Computed properties of Pt2Si2SO5 (Cm)

Pt2Si2SO5 was modelled from PdSiS3 (C2/m; itself a constructed crystal) by replacing Pd by Pt, then replacing 83.3% of the S by O in an ordered pattern.

We optimised the atoms and lattice with plane-wave r2SCAN+rVV10, keeping the symmetry. We then ran the hybrid HSE06 on the result. For comparison we relaxed it with rVV10.

Computing times, on virtual CPUs of a shared AMD EPYC server
Method | k-points | One run
r2SCAN+rVV10 | 8×8×3 | 77 s on 1 CPU
rVV10 | 8×8×3 | 55 s on 1 CPU
HSE06 | 7×7×3 | 89 s on 2 CPUs
One run is the wall time to compute the 10-atom cell from scratch, at fixed geometry with those k-points, plus any analysis of its bands, orbitals and charges, which differs between methods. Semilocal runs correct the energies, forces and stresses of HSE06 for a coarse k-mesh, and a single run's time leaves them out.

A machine-learned potential finds that this structure, once disturbed, distorts and gains at least 21 meV per atom. Spin-orbit coupling is left out of the properties listed below, though the crystal holds Pt. The formation energy's elemental references include the S8 molecule. The HSE06 k-mesh is coarse, which can put its gap about 0.05 eV off.

Method | Band gap (eV) | Formation energy (eV/atom) | Volume per atom (Å³) | Harmonic-mean electron mass (m_e)
r2SCAN+rVV10 | 1.02 | −1.421 | 14.19 | 1.068
HSE06 | 2.24 | n/a | n/a | 0.944
rVV10 | 0.60 | −1.341 | 14.65 | 1.081

In r2SCAN+rVV10 the gap is indirect; the valence edge is mainly Pt d; the conduction edge is mainly Pt d and O p.

At 0 K, r2SCAN+rVV10 finds no imaginary vibration at the zone centre, though rVV10 finds it unstable against strain.

{"space_group": "Cm (No. 8)", "abc_angstrom": [11.945, 3.076, 8.285], "angles": [90, 111.2, 90], "sites": [["Si", "2a", 0.426, 0, 0.2219], ["Si", "2a", 0.5795, 0, 0.7975], ["O", "2a", 0.1043, 0, 0.8865], ["S", "2a", 0.8766, 0, 0.0407], ["O", "2a", 0.3415, 0, 0.3428], ["O", "2a", 0.6621, 0, 0.674], ["O", "2a", 0.4317, 0, 0.6912], ["O", "2a", 0.5738, 0, 0.327], ["Pt", "2a", 0.1241, 0, 0.501], ["Pt", "2a", 0.8804, 0, 0.5174]]}